Relaxed structures from a DFT study of gaseous Si(iPr)3; name: triisopropylsilicon

They can include metastable forms and fragments. An ion may have rearranged or come apart. Learned potentials proposed many of the starting structures.

The neutral form of Si(iPr)3 (9 C, 21 H and 1 Si atoms, doublet), relaxed in ωB97X-D3(BJ):
31
pbc="F F F"
Si 0.631 0.059 0.268
C 0.597 -1.964 2.295
C -0.127 -0.686 1.848
C -1.639 -0.93 1.704
H 0.177 -2.349 3.24
H 0.495 -2.766 1.545
H 1.674 -1.791 2.45
H 0.022 0.077 2.633
H -1.845 -1.711 0.953
H -2.077 -1.272 2.658
H -2.18 -0.021 1.397
C -0.846 -0.983 -1.969
C 0.472 -1.159 -1.195
C 1.677 -1.123 -2.15
H -1.727 -1.033 -1.311
H -0.957 -1.767 -2.737
H -0.878 -0.011 -2.488
H 0.454 -2.157 -0.721
H 1.571 -1.877 -2.949
H 2.622 -1.32 -1.62
H 1.774 -0.139 -2.637
C -0.263 2.641 1.112
C -0.181 1.735 -0.125
C 0.515 2.456 -1.289
H -0.739 3.605 0.865
H 0.742 2.862 1.51
H -0.847 2.181 1.924
H -1.215 1.497 -0.442
H 1.558 2.704 -1.031
H 0 3.4 -1.537
H 0.54 1.841 -2.202

The cation of Si(iPr)3 (9 C, 21 H and 1 Si atoms, charge +1, singlet), relaxed in ωB97X-D3(BJ):
31
pbc="F F F"
Si -0.079 0.005 0.108
C 1.079 -1.841 2.043
C 0.264 -0.576 1.791
C -1.293 -0.789 1.867
H 0.893 -2.226 3.057
H 0.826 -2.641 1.329
H 2.156 -1.635 1.955
H 0.552 0.239 2.468
H -1.547 -1.857 1.921
H -1.753 -0.236 2.696
H -1.879 -0.425 0.964
C -1.01 -0.822 -2.427
C -0.096 -1.229 -1.262
C 1.369 -1.451 -1.705
H -2.057 -0.695 -2.111
H -0.99 -1.595 -3.21
H -0.678 0.121 -2.89
H -0.464 -2.171 -0.817
H 1.408 -2.248 -2.463
H 2.019 -1.757 -0.87
H 1.799 -0.546 -2.162
C -0.726 2.6 1.057
C -0.42 1.787 -0.208
C 0.837 2.307 -0.948
H -0.896 3.654 0.791
H 0.115 2.574 1.767
H -1.628 2.242 1.576
H -1.275 1.84 -0.903
H 1.742 2.229 -0.322
H 0.705 3.371 -1.196
H 1.023 1.772 -1.893

The anion of Si(iPr)3 (9 C, 21 H and 1 Si atoms, charge -1, singlet), relaxed in ωB97X-D3(BJ):
31
pbc="F F F"
Si 0.958 0.119 0.318
C 0.6 -1.935 2.326
C -0.079 -0.664 1.803
C -1.571 -0.927 1.571
H 0.105 -2.337 3.234
H 0.581 -2.737 1.566
H 1.66 -1.745 2.565
H 0.007 0.097 2.603
H -1.718 -1.721 0.819
H -2.088 -1.263 2.495
H -2.099 -0.03 1.207
C -0.838 -0.871 -1.909
C 0.476 -1.12 -1.157
C 1.625 -1.248 -2.167
H -1.706 -0.82 -1.234
H -1.044 -1.665 -2.657
H -0.808 0.084 -2.462
H 0.384 -2.101 -0.649
H 1.422 -2.014 -2.945
H 2.569 -1.508 -1.661
H 1.803 -0.29 -2.688
C -0.294 2.603 1.126
C -0.153 1.687 -0.095
C 0.458 2.471 -1.263
H -0.803 3.558 0.878
H 0.701 2.855 1.538
H -0.868 2.123 1.935
H -1.17 1.368 -0.395
H 1.475 2.815 -1.001
H -0.143 3.365 -1.533
H 0.557 1.85 -2.168

The neutral form of Si(iPr)2 (6 C, 14 H and 1 Si atoms, singlet), relaxed in ωB97X-D3(BJ):
21
pbc="F F F"
Si -0.611 -0.807 0.422
C -1.961 1.47 1.614
C -0.937 1.053 0.56
C -1.501 1.093 -0.882
H -2.848 0.815 1.584
H -2.307 2.508 1.466
H -1.539 1.397 2.629
H -0.031 1.676 0.62
H -0.785 1.512 -1.602
H -1.764 0.072 -1.277
H -2.448 1.651 -0.941
C 1.296 -1.957 -1.407
C 1.072 -0.761 -0.479
C 2.075 -0.763 0.691
H 2.323 -1.975 -1.813
H 0.599 -1.945 -2.261
H 1.135 -2.908 -0.87
H 1.202 0.178 -1.044
H 1.942 -1.65 1.336
H 1.972 0.131 1.328
H 3.116 -0.79 0.324

The cation of Si(iPr)2 (6 C, 14 H and 1 Si atoms, charge +1, doublet), relaxed in ωB97X-D3(BJ):
21
pbc="F F F"
Si 0.818 -0.705 -0.473
C 0.226 0.837 -2.101
C 1.31 0.985 -0.979
C 1.095 2.158 -0.024
H -0.144 -0.222 -2.271
H -0.678 1.415 -1.865
H 0.619 1.115 -3.088
H 2.313 1.001 -1.429
H 1.875 2.185 0.75
H 1.146 3.106 -0.583
H 0.114 2.113 0.472
C -1.512 -2.187 0.36
C -0.682 -0.927 0.611
C -0.102 -0.844 2.041
H -1.926 -2.215 -0.659
H -0.915 -3.099 0.516
H -2.357 -2.217 1.066
H -1.281 -0.019 0.404
H 0.51 0.059 2.206
H -0.933 -0.808 2.763
H 0.507 -1.729 2.283

The anion of Si(iPr)2 (6 C, 14 H and 1 Si atoms, charge -1, doublet), relaxed in ωB97X-D3(BJ):
21
pbc="F F F"
Si 1.052 -0.364 0.802
C 1.934 2.232 -0.054
C 0.751 1.278 -0.241
C -0.563 1.992 0.098
H 2.025 2.532 1.006
H 1.835 3.158 -0.657
H 2.885 1.744 -0.328
H 0.719 0.991 -1.311
H -0.684 2.945 -0.459
H -0.604 2.23 1.177
H -1.441 1.364 -0.126
C -0.82 -1.514 -1.153
C -0.603 -1.329 0.353
C -0.615 -2.688 1.06
H 0.043 -2.037 -1.605
H -1.728 -2.112 -1.38
H -0.922 -0.548 -1.675
H -1.452 -0.738 0.752
H 0.23 -3.311 0.713
H -1.549 -3.257 0.875
H -0.495 -2.57 2.151
